Relaxed point defects in Te6Sn2Ba3 (R-3c)

Each is one defect in a periodic cell, named by the atoms that it adds and removes. Nearby atoms may have rearranged, and its site needn't be the most stable one. Unless it was free, the lattice is the bulk crystal's, which may come from another functional.

One interstitial H atom (Ba18HSn12Te36, charge +1), loosely relaxed in r2SCAN:
67
Lattice="6.7901 11.7608 0 13.5802 0 0 0 0 -17.7327" pbc="T T T"
H 9.434 11.166 -17.16
Te 11.867 5.773 -16.726
Te 16.189 7.435 -16.731
Te 12.625 10.391 -16.737
Sn 13.419 0.007 -16.341
Ba 15.046 4.032 -16.306
Sn 13.543 7.873 -16.152
Ba 9.445 8.324 -16.192
Ba 16.191 11.087 -16.233
Te 2.616 0.405 -15.752
Te 11.879 2.146 -15.754
Te 5.897 9.226 -15.719
Te 8.503 1.831 -13.763
Te 4.078 3.354 -13.782
Te 7.634 6.373 -13.775
Sn 13.562 7.822 -13.381
Ba 17.66 7.119 -13.273
Sn 6.734 3.845 -13.214
Ba 10.9 4.598 -13.234
Ba 12.195 11.709 -13.229
Te 14.49 5.309 -12.847
Te 10.917 8.279 -12.828
Te 15.306 9.849 -12.791
Te 12.665 2.513 -10.814
Te 18.634 9.714 -10.826
Te 9.418 11.287 -10.842
Sn 6.763 3.901 -10.441
Ba 9.476 0.693 -10.317
Ba 2.657 3.208 -10.316
Ba 8.219 7.823 -10.34
Sn 6.786 11.754 -10.25
Te 5.891 1.378 -9.856
Te 9.389 4.401 -9.859
Te 5.052 5.96 -9.883
Te 15.307 5.789 -7.867
Te 10.951 7.347 -7.885
Te 14.481 10.359 -7.864
Sn 0.003 0 -7.479
Ba 12.137 3.931 -7.387
Ba 17.703 8.54 -7.395
Ba 10.894 11.044 -7.411
Sn 13.582 7.838 -7.306
Te 10.944 0.471 -6.928
Te 1.739 2.031 -6.894
Te 7.704 9.244 -6.908
Te 5.086 1.91 -4.976
Te 9.45 3.466 -4.9
Te 5.884 6.457 -4.898
Ba 2.693 4.645 -4.462
Ba 9.475 7.152 -4.453
Sn 13.596 7.846 -4.536
Ba 15.052 11.757 -4.474
Sn 6.812 3.941 -4.363
Te 12.7 5.322 -3.963
Te 11.858 9.893 -3.98
Te 16.221 8.344 -3.937
Te 14.523 2.541 -1.91
Te 17.785 11.284 -1.94
Te 8.619 9.774 -1.824
Ba 4.251 0.77 -1.649
Sn 6.811 3.935 -1.592
Ba 10.918 3.263 -1.51
Ba 5.333 7.859 -1.468
Sn 0.036 0.031 -1.379
Te 7.761 1.429 -1.014
Te 4.172 4.402 -1.015
Te 8.519 6.004 -1.044

One interstitial H atom (Ba18HSn12Te36, charge -1), loosely relaxed in r2SCAN:
67
Lattice="6.7901 11.7608 0 13.5802 0 0 0 0 -17.7327" pbc="T T T"
Sn 13.568 7.813 -17.219
Te 11.86 5.685 -16.68
Te 16.268 7.41 -16.686
Te 12.56 10.35 -16.713
Sn 6.783 11.742 -16.299
Ba 15.026 3.904 -16.16
Ba 9.474 8.502 -16.178
Ba 16.198 11.04 -16.184
Te 5.887 9.213 -15.755
Te 2.62 0.488 -15.72
Te 11.831 2.003 -15.693
Sn 13.574 7.832 -14.07
Te 8.49 1.845 -13.779
Te 4.14 3.469 -13.754
Te 7.739 6.425 -13.733
Sn 6.787 3.912 -13.27
Ba 12.149 11.688 -13.253
Ba 10.983 4.659 -13.228
Ba 17.608 7.155 -13.24
Te 14.467 5.373 -12.881
Te 10.981 8.314 -12.924
Te 15.275 9.831 -12.905
Te 12.633 2.499 -10.793
Te 18.672 9.679 -10.806
Te 9.437 11.33 -10.779
Sn 6.79 3.904 -10.494
Ba 9.458 0.606 -10.435
Ba 2.616 3.289 -10.403
Ba 8.325 7.825 -10.406
Sn 6.789 11.752 -10.24
Te 5.894 1.386 -9.869
Te 5.088 5.965 -9.86
Te 9.411 4.375 -9.834
Te 15.276 5.752 -7.811
Te 10.938 7.362 -7.829
Te 14.484 10.335 -7.832
Sn 6.783 11.749 -7.47
Ba 12.086 3.918 -7.367
Ba 17.721 8.479 -7.385
Ba 10.904 11.083 -7.388
Sn 13.574 7.822 -7.235
Te 10.917 0.424 -6.942
Te 1.706 2.046 -6.892
Te 7.731 9.24 -6.906
Te 5.067 1.864 -4.897
Te 5.844 6.427 -4.882
Te 9.436 3.476 -4.84
Sn 13.569 7.838 -4.46
Ba 2.654 4.58 -4.403
Ba 9.427 7.185 -4.403
Ba 15.066 11.745 -4.421
Sn 6.783 3.916 -4.312
Te 12.654 5.32 -3.921
Te 16.215 8.299 -3.929
Te 11.874 9.925 -3.941
Te 14.442 2.52 -1.908
Te 8.498 9.703 -1.924
Te 17.728 11.265 -1.934
Sn 6.776 3.904 -1.541
Ba 4.131 0.654 -1.42
Ba 10.871 3.242 -1.385
Ba 5.29 7.835 -1.413
Sn 20.354 11.753 -1.337
H 13.59 7.8 -1.207
Te 7.734 1.402 -0.983
Te 4.128 4.32 -0.996
Te 8.468 5.982 -0.974

One interstitial H atom (Ba18HSn12Te36, atomic moments summing to 0.6 μB), loosely relaxed in r2SCAN:
67
Lattice="6.7901 11.7608 0 13.5802 0 0 0 0 -17.7327" pbc="T T T"
H 9.428 11.257 -17.025
Te 11.819 5.75 -16.769
Te 12.586 10.374 -16.771
Te 16.275 7.48 -16.743
Sn 13.566 7.847 -16.375
Ba 15.005 4.034 -16.344
Ba 16.221 11.106 -16.28
Ba 9.417 8.362 -16.23
Te 2.947 0.692 -15.829
Te 11.812 2.192 -15.797
Te 5.739 9.119 -15.822
Sn 20.316 11.757 -15.791
Te 8.455 1.777 -13.758
Te 7.692 6.347 -13.777
Te 4.062 3.419 -13.744
Sn 13.561 7.811 -13.584
Ba 10.907 4.566 -13.284
Ba 17.677 7.117 -13.31
Ba 12.177 11.672 -13.26
Sn 6.741 3.837 -13.241
Te 14.464 5.31 -12.891
Te 10.926 8.273 -12.894
Te 15.304 9.805 -12.838
Te 12.647 2.494 -10.819
Te 18.639 9.696 -10.84
Te 9.412 11.27 -10.843
Sn 6.76 3.886 -10.468
Ba 9.443 0.647 -10.352
Ba 2.632 3.219 -10.354
Ba 8.251 7.794 -10.375
Sn 6.782 11.739 -10.252
Te 5.859 1.371 -9.877
Te 9.39 4.352 -9.868
Te 5.06 5.952 -9.892
Te 15.295 5.775 -7.862
Te 10.942 7.355 -7.874
Te 14.493 10.357 -7.848
Sn 6.792 11.756 -7.481
Ba 12.114 3.925 -7.387
Ba 17.71 8.517 -7.408
Ba 10.907 11.059 -7.411
Sn 13.579 7.834 -7.312
Te 10.938 0.456 -6.941
Te 1.729 2.036 -6.908
Te 7.716 9.241 -6.921
Te 5.097 1.895 -4.971
Te 9.452 3.488 -4.907
Te 5.878 6.444 -4.937
Sn 13.598 7.851 -4.543
Ba 8.306 0.007 -4.423
Sn 6.809 3.938 -4.357
Ba 2.681 4.608 -4.415
Ba 9.459 7.193 -4.406
Te 12.704 5.329 -3.962
Te 16.23 8.342 -3.964
Te 11.873 9.905 -3.977
Te 17.841 11.3 -1.859
Te 14.474 2.489 -1.845
Te 8.57 9.813 -1.766
Ba 4.189 0.749 -1.623
Sn 6.8 3.942 -1.586
Ba 10.932 3.234 -1.518
Ba 5.35 7.904 -1.52
Te 8.501 6.019 -1.066
Te 7.754 1.439 -1.03
Te 4.163 4.404 -1.043
Sn 0.024 0.033 -0.909
